Relaxed structures from a DFT study of these cases:
- HfCl4 adsorbed on a full inhibitor layer of butylphosphonic acid (bound by BuPO3H2 + OH* → PC4H10O3* + H2O; 3.4 per nm²), less one molecule per cell, on amorphous SiO2 with 4.1 OH per nm²
- the reaction [C4H9O3P]H* + HfCl4 → [C4H9O3P]HfCl3* + HCl at a full inhibitor layer of butylphosphonic acid (bound by BuPO3H2 + OH* → PC4H10O3* + H2O; 3.4 per nm²), less one molecule per cell, on amorphous SiO2 with 4.1 OH per nm²
- the reaction O-H* + HfCl4 → O-HfCl3* + HCl at a full inhibitor layer of butylphosphonic acid (bound by BuPO3H2 + OH* → PC4H10O3* + H2O; 3.4 per nm²) on amorphous SiO2 with 4.1 OH per nm²
- the reaction O-H* + HfCl4 → O-HfCl3* + HCl at a full inhibitor layer of butylphosphonic acid (bound by BuPO3H2 + OH* → PC4H10O3* + H2O; 3.4 per nm²), less one molecule per cell, on amorphous SiO2 with 4.1 OH per nm²
- the reaction [C4H9O3P]H* + HfCl4 → [C4H9O3P]HfCl3* + HCl at a full inhibitor layer of butylphosphonic acid (bound by BuPO3H2 + OH* → PC4H10O3* + H2O; 3.4 per nm²) on amorphous SiO2 with 4.1 OH per nm²
- HfCl4 adsorbed on a full inhibitor layer of butylphosphonic acid (bound by BuPO3H2 + OH* → PC4H10O3* + H2O; 3.4 per nm²) on amorphous SiO2 with 4.1 OH per nm²

They can include metastable forms and reference structures, such as a clean host or a free molecule. Learned potentials proposed many of the starting structures, and made any amorphous part.

A slab (C20H57O70P5Si29), relaxed in r2SCAN+rVV10 with the first 34 atoms held:
181
Lattice="12.0481 0 0 -0.1842 12.0409 0 0 0 30" pbc="T T F"
H 6.495 8.504 6
H 1.397 2.37 6.221
H 5.891 4.253 6.189
H 11.44 11.547 6.236
O 0.269 11.591 6.618
O 0.771 2.226 6.933
O 8.161 3.645 7.092
H 10.633 4.226 7.212
Si 6.606 3.958 7.436
Si 6.571 8.685 7.449
Si 0.771 0.764 7.654
O 7.192 10.182 7.744
H 2.94 4.14 7.884
Si 9.444 3.98 8.027
O 5.941 2.668 8.148
O 7.549 7.546 8.092
O 5.076 8.57 8.086
O 2.237 0.405 8.21
O 6.488 5.182 8.481
O 9.145 0.083 8.704
O 11.695 0.874 8.784
O 9.067 5.368 8.81
O 3.884 10.753 8.875
O 9.703 2.679 8.951
Si 7.654 6.183 8.968
Si 7.948 10.878 9.001
Si 3.326 0.06 9.346
Si 10.2 1.178 9.301
Si 4.285 9.267 9.312
O 8.806 9.659 9.647
O 2.968 8.441 9.835
O 6.863 11.426 10.101
O 5.329 9.28 10.562
O 2.308 11.819 10.685
Si 2.997 4.298 9.331
O 3.004 5.893 9.471
O 4.473 1.164 9.663
Si 5.357 2.521 9.664
O 4.363 3.742 9.99
O 1.781 3.614 10.16
O 7.308 6.472 10.512
Si 2.85 7.027 10.578
O 6.525 2.665 10.793
O 10.329 1.089 10.901
Si 9.197 9.486 11.216
O 1.404 6.809 11.286
O 10.68 10.032 11.458
O 11.728 3.251 11.584
O 4.13 7.035 11.588
Si 1.291 3.316 11.679
O 9.023 7.973 11.744
Si 7.104 11.487 11.712
O 9.046 3.163 11.791
Si 10.45 2.33 11.95
Si 4.988 8.392 11.925
O 7.908 0.881 12.036
Si 7.595 2.458 11.993
Si 7.685 7.076 11.953
Si 2.009 0.311 12.126
O 8.184 10.373 12.1
O 2.001 1.944 12.215
O 0.31 11.874 12.294
O 6.434 7.963 12.514
O 1.678 4.592 12.65
Si 1.126 6.126 12.732
Si 11.457 10.627 12.738
O 5.874 11.297 12.758
O 4.004 9.244 12.89
O 8.031 5.885 12.977
O 0.365 9.393 13.174
O 11.637 6.161 13.283
O 2.725 11.608 13.255
O 10.746 1.745 13.409
O 7.066 2.809 13.495
H 4.405 5.278 13.835
O 1.876 7.158 13.759
O 10.461 11.192 13.891
Si 3.348 10.28 13.952
O 5.152 5.832 14.093
Si 1.113 8.512 14.298
Si 5.908 11.349 14.399
Si 10.276 0.63 14.485
Si 8.51 5.577 14.481
O 9.262 4.171 14.603
O 8.715 0.942 14.7
Si 7.41 1.88 14.8
Si 11.229 6.557 14.82
O 6.192 0.818 14.932
O 9.611 6.739 14.939
O 2.261 9.488 14.88
O 7.118 10.403 14.928
O 4.517 10.752 14.95
O -0.077 7.952 15.26
H 9.581 4.011 15.545
O 7.212 5.735 15.471
P 5.644 5.56 15.583
O 11.124 0.945 15.82
O 11.806 5.407 15.809
H 8.697 8.126 15.834
H 3.089 6.967 15.859
H 5.395 7.866 16.039
O 5.165 4.27 16.111
O 7.497 2.77 16.152
O 7.945 8.503 16.326
P 7.839 10.083 16.32
O 9.13 10.777 16.453
C 5.112 6.95 16.565
H 0.897 11.09 16.732
C 3.602 6.895 16.82
H 5.146 2.81 17.139
O 10.046 4.143 17.082
H 11.308 10.517 17.101
H 3.334 5.92 17.241
P 11.65 0.798 17.297
P 11.304 4.924 17.263
H 5.7 9.838 17.289
H 3.502 8.969 17.41
C 0.064 11.176 17.439
O 0.676 1.805 17.544
H 5.689 6.924 17.496
H 10.547 7.161 17.524
H 6.363 11.462 17.497
C 6.6 10.396 17.563
O 5.602 2.112 17.663
P 7.15 2.405 17.66
H 0.518 3.137 17.746
H 2.031 8.07 17.689
C 3.123 8.001 17.757
O 0.439 4.202 17.911
H 7.45 4.749 17.901
H 9.496 0.994 18.072
O 7.902 1.222 18.142
C 11.108 6.468 18.162
O 10.476 0.963 18.292
H 0.065 6.891 18.272
C 7.433 3.907 18.598
H 2.651 10.981 18.635
H 0.581 9.727 18.936
C 0.52 10.818 18.86
H 2.051 0.45 19.039
H 8.445 3.822 19
C 7.035 10.064 18.988
H 7.185 8.981 19.086
C 3.522 7.755 19.206
H 7.996 10.542 19.2
H 5.408 4.254 19.265
H 4.607 7.699 19.327
C 1.865 11.421 19.259
H 9.384 6.024 19.363
C 10.411 6.369 19.515
H 10.006 8.48 19.538
H 3.1 6.812 19.563
H 11.796 11.126 19.574
C 6.402 4.128 19.706
H 5.005 10.179 19.686
H 6.813 6.228 19.909
H 3.168 8.553 19.861
C 5.992 10.54 19.994
H 5.946 11.633 19.951
H 10.904 5.619 20.143
C 10.402 7.721 20.223
H 6.343 3.241 20.346
H 11.436 8.016 20.436
C 6.743 5.344 20.558
C 2.178 11.2 20.732
H 7.739 5.211 20.993
H 2.13 10.14 21.001
H 3.174 11.564 20.988
H 4.73 5.757 21.252
H 8.536 7.521 21.307
C 6.288 10.074 21.411
H 1.458 11.726 21.364
C 9.59 7.72 21.51
H 6.286 8.982 21.47
C 5.728 5.594 21.663
H 7.27 10.421 21.742
H 9.653 8.684 22.018
H 5.545 10.446 22.119
H 9.946 6.953 22.201
H 5.671 4.738 22.339
H 5.991 6.471 22.258

A slab (C20H57O70P5Si29), relaxed in r2SCAN+rVV10 with the first 34 atoms held:
181
Lattice="12.0481 0 0 -0.1842 12.0409 0 0 0 30" pbc="T T F"
H 6.495 8.504 6
H 1.397 2.37 6.221
H 5.891 4.253 6.189
H 11.44 11.547 6.236
O 0.269 11.591 6.618
O 0.771 2.226 6.933
O 8.161 3.645 7.092
H 10.633 4.226 7.212
Si 6.606 3.958 7.436
Si 6.571 8.685 7.449
Si 0.771 0.764 7.654
O 7.192 10.182 7.744
H 2.94 4.14 7.884
Si 9.444 3.98 8.027
O 5.941 2.668 8.148
O 7.549 7.546 8.092
O 5.076 8.57 8.086
O 2.237 0.405 8.21
O 6.488 5.182 8.481
O 9.145 0.083 8.704
O 11.695 0.874 8.784
O 9.067 5.368 8.81
O 3.884 10.753 8.875
O 9.703 2.679 8.951
Si 7.654 6.183 8.968
Si 7.948 10.878 9.001
Si 3.326 0.06 9.346
Si 10.2 1.178 9.301
Si 4.285 9.267 9.312
O 8.806 9.659 9.647
O 2.968 8.441 9.835
O 6.863 11.426 10.101
O 5.329 9.28 10.562
O 2.308 11.819 10.685
Si 2.959 4.292 9.343
O 2.955 5.887 9.51
O 4.476 1.16 9.662
Si 5.344 2.528 9.659
O 4.333 3.735 9.983
O 1.74 3.609 10.175
O 7.32 6.464 10.52
Si 2.844 7.037 10.605
O 6.516 2.685 10.779
O 10.272 1.034 10.896
Si 9.263 9.502 11.195
O 1.413 6.848 11.359
O 10.769 9.987 11.423
O 11.708 3.14 11.648
O 4.138 7.042 11.602
Si 1.265 3.286 11.7
O 9.025 7.999 11.733
Si 7.134 11.47 11.71
O 9.032 3.138 11.777
Si 7.675 7.125 11.938
Si 4.966 8.423 11.924
Si 10.399 2.24 11.987
Si 7.56 2.495 12.003
Si 2.045 0.313 12.145
O 7.771 0.899 12.138
O 8.31 10.452 12.076
O 2.036 1.944 12.222
O 0.353 11.863 12.328
O 6.428 8.02 12.491
O 1.615 4.58 12.663
Si 11.468 10.63 12.738
Si 1.125 6.123 12.783
O 3.911 9.288 12.796
O 5.967 11.063 12.769
O 7.972 5.995 13.058
O 0.356 9.383 13.236
O 2.778 11.64 13.29
O 10.544 1.627 13.427
O 11.642 6.208 13.351
O 7.049 2.946 13.485
O 1.91 7.131 13.835
O 10.417 11.186 13.82
Si 3.374 10.281 13.952
Si 1.141 8.515 14.337
Si 5.959 11.295 14.384
Si 8.226 6.166 14.642
H 3.764 6.97 14.577
Si 10.179 0.552 14.656
O 6.128 0.814 14.675
O 4.621 7.411 14.712
Si 7.255 1.967 14.778
O 9.593 7.065 14.837
O 8.682 1.274 14.926
Si 11.166 6.646 14.855
O 2.297 9.49 14.902
O 4.608 10.629 14.938
O 7.238 10.556 15.126
O 7.008 7.086 15.247
O -0.008 7.944 15.348
O 8.453 4.822 15.459
O 11.41 1.094 15.614
H 7.725 4.307 15.847
P 5.569 6.863 15.848
H 9.124 8.579 15.801
O 11.374 5.429 15.882
O 9.483 11.41 15.995
O 6.864 2.794 16.148
O 5.29 5.466 16.231
H 0.497 10.847 16.218
H 4.469 3.998 16.297
P 8.285 10.559 16.306
O 4.365 3.041 16.512
O 8.701 9.07 16.533
O 1.566 1.651 16.604
H 1.575 2.658 16.652
H 5.649 9.027 16.726
O 1.358 4.231 16.812
P 0.195 0.993 16.931
P 5.656 2.478 17.195
P 0.086 4.9 17.186
C 5.527 8.041 17.183
C 0.407 11.309 17.205
H 3.4 8.259 17.418
H 2.546 11.42 17.424
O 5.531 1.054 17.537
H 0.88 7.096 17.598
H 6.873 11.897 17.613
H 11.582 10.857 17.683
H 6.422 7.84 17.78
C 7.54 11.051 17.826
O 11.084 4.048 17.928
H 11.257 3.007 17.994
C 4.266 8.021 18.045
C 1.69 11.075 18.01
O 11.509 1.619 18.081
H 1.803 9.991 18.134
C 0.324 6.363 18.19
H 6.897 10.24 18.174
H 6.13 4.551 18.255
H 11.384 6.794 18.385
H 4.106 7.013 18.446
H 9.434 0.16 18.487
C 6.064 3.515 18.597
H 4.537 10.031 18.772
C 8.574 11.442 18.891
H 7.053 3.215 18.959
H 1.895 0.793 19.249
C 4.359 9.033 19.189
H 9.194 10.577 19.158
H 4.011 3.543 19.262
H 2.064 5.71 19.272
C 1.719 11.748 19.381
C 1.057 6.075 19.499
C 5.004 3.36 19.689
H 3.389 9.088 19.69
H 7.425 0.78 19.844
H 1.515 8.15 19.752
H 6.434 8.709 19.814
H 2.676 11.508 19.856
H 11.659 11.679 19.891
H 4.998 2.324 20.041
H 0.551 5.272 20.045
C 7.892 11.992 20.139
C 5.422 8.695 20.227
C 0.567 11.337 20.291
C 1.139 7.325 20.366
H 0.522 10.25 20.407
H 5.176 5.339 20.5
H 5.256 7.7 20.648
H 7.233 11.228 20.566
H 0.129 7.618 20.672
H 9.742 1.185 20.764
C 5.228 4.305 20.862
H 5.401 9.41 21.05
C 9.087 0.416 21.178
H 6.243 4.17 21.252
H 3.041 6.875 21.295
H 0.674 11.774 21.285
H 9.536 11.63 21.508
H 3.192 4.206 21.597
C 2.026 7.15 21.589
C 4.211 4.091 21.974
H 8.592 0.829 22.059
H 1.649 6.359 22.241
H 2.085 8.068 22.176
H 4.297 3.083 22.388
H 4.348 4.802 22.791

A slab (C20Cl4H57HfO70P5Si29), relaxed in r2SCAN+rVV10 with the first 34 atoms held:
186
Lattice="12.0481 0 0 -0.1842 12.0409 0 0 0 30" pbc="T T F"
H 6.495 8.504 6
H 1.397 2.37 6.221
H 5.891 4.253 6.189
H 11.44 11.547 6.236
O 0.269 11.591 6.618
O 0.771 2.226 6.933
O 8.161 3.645 7.092
H 10.633 4.226 7.212
Si 6.606 3.958 7.436
Si 6.571 8.685 7.449
Si 0.771 0.764 7.654
O 7.192 10.182 7.744
H 2.94 4.14 7.884
Si 9.444 3.98 8.027
O 5.941 2.668 8.148
O 7.549 7.546 8.092
O 5.076 8.57 8.086
O 2.237 0.405 8.21
O 6.488 5.182 8.481
O 9.145 0.083 8.704
O 11.695 0.874 8.784
O 9.067 5.368 8.81
O 3.884 10.753 8.875
O 9.703 2.679 8.951
Si 7.654 6.183 8.968
Si 7.948 10.878 9.001
Si 3.326 0.06 9.346
Si 10.2 1.178 9.301
Si 4.285 9.267 9.312
O 8.806 9.659 9.647
O 2.968 8.441 9.835
O 6.863 11.426 10.101
O 5.329 9.28 10.562
O 2.308 11.819 10.685
Si 2.955 4.298 9.336
O 3.023 5.892 9.462
Si 5.333 2.525 9.65
O 4.483 1.15 9.66
O 4.308 3.711 9.992
O 1.712 3.67 10.177
O 7.358 6.421 10.547
Si 2.87 7.027 10.567
O 6.513 2.7 10.756
O 10.238 1.017 10.9
O 1.41 6.852 11.238
Si 9.216 9.485 11.214
O 10.717 10 11.433
O 11.683 3.101 11.641
O 4.136 7.031 11.592
Si 1.229 3.322 11.696
Si 7.11 11.486 11.699
O 9.03 3.142 11.755
O 8.99 7.989 11.778
Si 4.966 8.411 11.926
Si 10.375 2.22 11.992
Si 7.554 2.524 11.972
Si 7.676 7.051 12.002
Si 2.001 0.352 12.115
O 8.272 10.459 12.09
O 7.734 0.923 12.155
O 2.032 1.987 12.202
O 0.28 11.963 12.251
O 6.418 7.975 12.5
O 1.476 4.642 12.649
Si 1.021 6.202 12.66
Si 11.451 10.693 12.694
O 5.881 11.08 12.676
O 3.883 9.29 12.769
O 11.509 6.496 13.049
O 7.964 5.915 13.143
O 0.436 9.509 13.137
O 2.685 11.643 13.271
O 7.054 3.046 13.448
O 10.472 1.638 13.459
O 1.822 7.157 13.751
O 10.431 11.209 13.834
Si 3.309 10.285 13.908
Si 1.105 8.564 14.251
Si 5.836 11.366 14.276
O 6.019 0.908 14.44
H 3.695 6.946 14.404
O 4.586 7.31 14.544
Si 11.081 6.789 14.61
Si 10.08 0.541 14.659
Si 7.175 1.994 14.672
Si 8.232 6.06 14.764
O 9.509 7.134 14.76
O 8.582 1.308 14.935
O 2.272 9.478 14.887
O 4.528 10.688 14.882
O 7.128 10.68 15.008
O -0.117 8.06 15.197
O 11.58 5.427 15.316
O 6.881 6.832 15.292
O 11.244 1.093 15.721
O 4.145 2.943 15.798
H 4.305 3.938 15.813
O 8.634 4.913 15.8
P 5.395 6.733 15.782
H 8.994 8.59 15.806
O 1.206 3.64 15.882
O 9.35 11.393 15.944
H 1.582 2.246 16.11
O 6.622 2.677 16.141
O 4.893 5.391 16.161
P 8.109 10.586 16.222
O 1.603 1.239 16.369
O 8.426 9.088 16.429
H 0.409 10.64 16.372
P 0.295 4.658 16.466
H 5.412 8.943 16.512
P 5.049 2.226 16.832
H 2.133 6.051 16.838
P 0.203 0.817 16.852
O 4.964 0.771 16.93
H 7.399 2.665 16.884
C 5.34 7.991 17.046
O 11.183 4.074 17.307
H 3.214 8.188 17.336
C 0.106 11.144 17.294
C 1.208 5.883 17.399
H 0.635 6.81 17.384
H 11.14 10.806 17.516
H 7.076 0.025 17.563
H 6.25 7.859 17.634
C 7.343 11.085 17.734
Hf 9.283 4.876 17.842
Cl 10.164 7.106 17.823
H 11.503 2.557 17.905
C 4.105 7.978 17.938
H 6.515 10.403 17.945
Cl 8.64 2.427 18.02
O 11.801 1.623 18.104
H 4.962 4.125 18.257
H 2.041 11.263 18.269
C 5.001 3.046 18.407
H 3.979 6.978 18.369
H 1.226 9.714 18.401
C 1.066 10.797 18.441
H 2.86 2.784 18.646
Cl 7.141 5.587 18.645
H 4.39 9.998 18.634
H 9.199 11.759 18.599
H 5.926 2.82 18.946
H 2.541 5.139 18.936
C 1.502 5.472 18.855
C 8.348 11.136 18.892
C 4.213 9.004 19.065
H 8.735 10.131 19.095
H 3.811 1.422 19.203
C 3.78 2.516 19.178
H 0.874 4.627 19.157
H 1.798 7.501 19.491
H 3.248 9.07 19.571
H 6.288 8.649 19.677
C 1.24 6.62 19.826
H 0.179 6.881 19.768
C 0.526 11.17 19.82
H 0.596 0.212 19.893
H 7.429 0.633 19.897
H 11.568 10.75 19.931
Cl 10.089 4.558 20.104
C 5.28 8.661 20.098
C 7.729 11.726 20.153
H 5.102 7.671 20.523
H 6.943 11.06 20.522
C 3.733 3.06 20.6
H 3.756 4.154 20.573
H 1.582 2.895 20.832
H 2.433 11.043 20.848
H 9.732 0.609 20.87
H 5.274 9.382 20.917
H 1.459 9.577 20.963
C 1.412 10.668 20.95
H 4.64 2.752 21.13
C 8.776 11.966 21.232
C 2.495 2.581 21.344
C 1.608 6.279 21.26
H 2.477 1.49 21.408
H 2.673 6.052 21.357
H 9.26 11.032 21.525
H 1.044 5.41 21.605
H 1.383 7.108 21.935
H 1.034 10.995 21.92
H 8.517 0.368 22.124
H 2.459 2.975 22.36

A slab (C20Cl3H56HfO70P5Si29), relaxed in r2SCAN+rVV10 with the first 34 atoms held:
184
Lattice="12.0481 0 0 -0.1842 12.0409 0 0 0 30" pbc="T T F"
H 6.495 8.504 6
H 1.397 2.37 6.221
H 5.891 4.253 6.189
H 11.44 11.547 6.236
O 0.269 11.591 6.618
O 0.771 2.226 6.933
O 8.161 3.645 7.092
H 10.633 4.226 7.212
Si 6.606 3.958 7.436
Si 6.571 8.685 7.449
Si 0.771 0.764 7.654
O 7.192 10.182 7.744
H 2.94 4.14 7.884
Si 9.444 3.98 8.027
O 5.941 2.668 8.148
O 7.549 7.546 8.092
O 5.076 8.57 8.086
O 2.237 0.405 8.21
O 6.488 5.182 8.481
O 9.145 0.083 8.704
O 11.695 0.874 8.784
O 9.067 5.368 8.81
O 3.884 10.753 8.875
O 9.703 2.679 8.951
Si 7.654 6.183 8.968
Si 7.948 10.878 9.001
Si 3.326 0.06 9.346
Si 10.2 1.178 9.301
Si 4.285 9.267 9.312
O 8.806 9.659 9.647
O 2.968 8.441 9.835
O 6.863 11.426 10.101
O 5.329 9.28 10.562
O 2.308 11.819 10.685
Si 2.961 4.291 9.339
O 3.011 5.887 9.475
O 4.482 1.152 9.66
Si 5.345 2.522 9.66
O 4.32 3.715 9.99
O 1.722 3.649 10.179
O 7.329 6.448 10.527
Si 2.872 7.028 10.574
O 6.511 2.685 10.785
O 10.254 1.022 10.9
Si 9.233 9.493 11.206
O 1.417 6.849 11.267
O 10.735 9.994 11.433
O 4.143 7.036 11.593
O 11.688 3.113 11.651
Si 1.239 3.304 11.697
Si 7.115 11.478 11.706
O 9.027 3.132 11.776
O 9.007 7.99 11.757
Si 4.967 8.42 11.928
Si 10.379 2.222 11.998
Si 7.55 2.507 12.016
Si 7.671 7.087 11.959
Si 2.01 0.332 12.125
O 8.284 10.451 12.083
O 7.753 0.905 12.158
O 2.028 1.966 12.21
O 0.298 11.922 12.286
O 6.427 7.997 12.496
O 1.524 4.618 12.654
Si 1.061 6.173 12.686
Si 11.44 10.673 12.722
O 5.911 11.05 12.709
O 3.883 9.285 12.779
O 7.968 5.923 13.062
O 11.55 6.403 13.122
O 0.376 9.462 13.206
O 2.704 11.632 13.279
O 10.504 1.632 13.461
O 7.069 3.023 13.49
O 1.848 7.14 13.774
O 10.396 11.202 13.832
Si 3.329 10.282 13.927
Si 1.113 8.534 14.29
Si 5.882 11.344 14.315
H 3.734 6.928 14.381
O 6.112 0.873 14.472
O 4.619 7.301 14.532
Si 10.085 0.55 14.666
Si 8.218 6.05 14.656
Si 11.123 6.71 14.673
Si 7.193 2.03 14.786
O 9.54 7.046 14.792
O 2.28 9.47 14.895
O 4.551 10.674 14.898
O 8.641 1.366 14.989
O 7.152 10.604 15.058
O 6.925 6.83 15.272
O -0.076 7.978 15.265
O 11.551 5.364 15.448
O 8.549 4.766 15.568
O 11.321 1.036 15.694
H 4.248 3.732 15.835
P 5.425 6.697 15.757
H 9.041 8.57 15.756
O 4.133 2.758 15.935
O 1.121 3.515 16.008
O 9.362 11.408 15.968
O 4.957 5.343 16.108
H 1.753 2.026 16.156
O 6.637 2.706 16.182
H 0.445 10.527 16.318
P 8.157 10.549 16.254
O 1.687 1.048 16.381
O 8.555 9.058 16.449
H 5.445 8.899 16.544
P 0.2 4.514 16.588
P 0.25 0.697 16.827
P 5.259 2.181 16.883
O 5.213 0.718 17.037
C 5.363 7.929 17.044
C 0.12 11.014 17.241
O 11.016 3.894 17.321
H 2.097 5.667 17.337
H 3.227 8.095 17.267
H 11.147 10.682 17.435
Hf 9.024 4.555 17.477
H 0.64 6.65 17.551
C 1.059 5.651 17.684
H 6.256 7.778 17.654
H 6.962 11.98 17.663
C 7.413 10.991 17.791
H 11.434 2.371 17.891
C 4.098 7.867 17.892
Cl 10.048 6.662 18.042
H 6.583 10.305 17.982
O 11.861 1.493 18.09
H 4.936 4.073 18.291
H 3.972 6.843 18.26
H 1.224 9.564 18.34
H 2.033 11.117 18.263
C 1.055 10.645 18.402
C 5.077 3.004 18.457
H 2.973 2.518 18.628
Cl 8.777 2.456 18.597
Cl 7.169 5.448 18.669
H 4.342 9.846 18.71
H 9.248 11.665 18.702
C 8.43 10.977 18.938
H 6.002 2.878 19.025
H 8.863 9.976 19.045
C 4.149 8.829 19.076
C 3.894 2.388 19.21
C 0.977 5.249 19.16
H 4.045 1.308 19.3
H 1.538 4.325 19.328
H -0.063 5.037 19.42
H 3.161 8.86 19.539
H 6.196 8.44 19.747
H 0.964 7.28 19.824
C 0.481 10.983 19.776
H 0.526 0.022 19.861
H 2.551 6.534 19.883
H 11.53 10.539 19.86
H 7.484 0.333 20.11
C 1.49 6.352 20.079
C 5.173 8.433 20.131
C 7.792 11.407 20.254
H 3.556 4.076 20.506
H 4.98 7.422 20.499
H 7.009 10.693 20.527
C 3.717 2.995 20.597
H 1.621 2.473 20.821
H 2.369 10.893 20.841
H 1.433 9.4 20.922
C 1.356 10.49 20.919
H 5.137 9.113 20.985
H 9.772 0.208 21.116
H 4.649 2.877 21.161
C 2.566 2.351 21.357
C 8.822 11.512 21.37
H 2.737 1.278 21.475
H 9.321 10.554 21.536
C 1.283 6.035 21.552
H 1.818 5.128 21.839
H 0.224 5.878 21.771
H 0.948 10.796 21.884
H 1.639 6.848 22.187
H 8.362 11.817 22.311
H 2.444 2.779 22.353

A slab (C20H57O70P5Si29), relaxed in r2SCAN+rVV10 with the first 34 atoms held:
181
Lattice="12.0481 0 0 -0.1842 12.0409 0 0 0 30" pbc="T T F"
H 6.495 8.504 6
H 1.397 2.37 6.221
H 5.891 4.253 6.189
H 11.44 11.547 6.236
O 0.269 11.591 6.618
O 0.771 2.226 6.933
O 8.161 3.645 7.092
H 10.633 4.226 7.212
Si 6.606 3.958 7.436
Si 6.571 8.685 7.449
Si 0.771 0.764 7.654
O 7.192 10.182 7.744
H 2.94 4.14 7.884
Si 9.444 3.98 8.027
O 5.941 2.668 8.148
O 7.549 7.546 8.092
O 5.076 8.57 8.086
O 2.237 0.405 8.21
O 6.488 5.182 8.481
O 9.145 0.083 8.704
O 11.695 0.874 8.784
O 9.067 5.368 8.81
O 3.884 10.753 8.875
O 9.703 2.679 8.951
Si 7.654 6.183 8.968
Si 7.948 10.878 9.001
Si 3.326 0.06 9.346
Si 10.2 1.178 9.301
Si 4.285 9.267 9.312
O 8.806 9.659 9.647
O 2.968 8.441 9.835
O 6.863 11.426 10.101
O 5.329 9.28 10.562
O 2.308 11.819 10.685
Si 2.996 4.302 9.334
O 2.999 5.896 9.48
O 4.473 1.163 9.662
Si 5.351 2.521 9.657
O 4.365 3.745 9.987
O 1.784 3.613 10.161
O 7.299 6.474 10.51
Si 2.848 7.03 10.589
O 6.527 2.655 10.781
O 10.321 1.079 10.901
Si 9.198 9.482 11.214
O 1.41 6.818 11.31
O 10.683 10.018 11.458
O 11.722 3.242 11.564
O 4.13 7.044 11.594
Si 1.285 3.318 11.68
O 9.015 7.971 11.738
Si 7.1 11.477 11.713
O 9.046 3.152 11.783
Si 10.454 2.322 11.947
Si 4.984 8.398 11.926
Si 7.602 2.444 11.97
Si 7.681 7.073 11.951
Si 2.003 0.31 12.125
O 7.905 0.871 12.054
O 8.18 10.364 12.099
O 1.99 1.942 12.213
O 0.308 11.861 12.291
O 6.42 7.944 12.529
O 1.649 4.587 12.655
Si 11.451 10.62 12.742
Si 1.132 6.129 12.756
O 5.871 11.291 12.76
O 4.004 9.255 12.892
O 8.049 5.886 12.967
O 0.346 9.388 13.207
O 11.638 6.183 13.298
O 2.721 11.612 13.256
O 10.749 1.746 13.409
O 7.036 2.813 13.465
H 5.715 4.247 13.604
O 5.336 5.112 13.845
O 1.878 7.16 13.788
O 10.437 11.201 13.868
Si 3.342 10.286 13.958
Si 1.108 8.509 14.326
Si 5.903 11.354 14.402
Si 10.288 0.633 14.493
Si 8.517 5.579 14.477
O 9.268 4.171 14.553
O 8.734 0.992 14.73
H 4.182 7.213 14.708
Si 7.409 1.895 14.791
Si 11.226 6.557 14.839
O 6.197 0.829 14.918
O 2.26 9.494 14.89
O 7.112 10.419 14.942
O 9.607 6.74 14.955
O 4.51 10.766 14.955
O -0.076 7.944 15.296
P 5.62 5.484 15.359
O 7.205 5.715 15.449
H 9.625 3.936 15.472
H 5.651 7.855 15.457
C 4.866 7.1 15.554
O 11.185 0.918 15.802
O 11.778 5.386 15.807
H 8.717 8.127 15.837
O 7.422 2.857 16.089
O 5.141 4.478 16.325
O 7.964 8.522 16.313
P 7.889 10.104 16.304
O 9.194 10.78 16.363
O 10.181 3.804 16.927
H 3.286 6.515 16.896
C 4.098 7.249 16.871
H 3.629 8.24 16.871
H 0.977 11.101 16.906
H 11.374 10.466 17.107
H 5.14 2.954 17.223
P 11.305 4.748 17.205
P 11.659 0.782 17.298
H 5.84 9.845 17.453
C 0.063 11.167 17.507
O 0.716 1.753 17.564
P 7.158 2.503 17.619
C 6.744 10.439 17.628
H 6.476 11.496 17.56
O 5.612 2.227 17.697
H 0.599 3.057 17.725
O 0.504 4.148 17.846
H 7.279 4.852 17.914
H 9.798 6.445 17.857
H 11.463 7.015 17.9
H 9.494 1.096 18.019
O 7.932 1.313 18.047
H 5.39 6.09 18.131
C 4.947 7.088 18.128
H 5.781 7.799 18.107
C 10.813 6.179 18.18
O 10.463 0.96 18.26
C 7.508 3.991 18.546
H 1.975 9.5 18.628
H 8.585 3.987 18.72
H 0.407 8.741 18.763
H 7.76 9.115 18.996
C 7.365 10.137 18.996
C 0.366 10.88 18.98
H 8.217 10.808 19.145
C 1.036 9.529 19.191
H 3.306 6.55 19.432
C 4.121 7.278 19.389
H 3.673 8.273 19.416
H 1.009 11.669 19.385
H 5.485 0.026 19.459
H 11.479 10.915 19.55
H 5.649 4.075 19.645
C 10.857 5.977 19.693
C 6.722 4.045 19.859
H 10.325 5.06 19.971
H 11.896 5.828 20.002
H 5.53 9.613 19.986
H 6.945 6.165 20.111
H 10.741 8.085 20.094
C 6.372 10.294 20.145
H 9.199 7.261 20.163
H 4.724 7.163 20.292
C 5.86 11.718 20.328
H 6.894 3.129 20.435
C 10.255 7.165 20.436
H 6.876 0.369 20.473
C 7.11 5.254 20.7
C 1.296 9.248 20.665
H 1.726 8.258 20.822
H 8.183 5.216 20.91
H 1.988 9.983 21.084
H 6.861 9.962 21.067
H 0.369 9.306 21.24
H 5.201 11.786 21.195
H 5.258 5.364 21.824
C 10.392 7.04 21.946
C 6.335 5.33 22.007
H 11.443 6.978 22.238
H 9.895 6.14 22.314
H 9.953 7.897 22.46
H 6.534 4.455 22.63
H 6.605 6.218 22.581
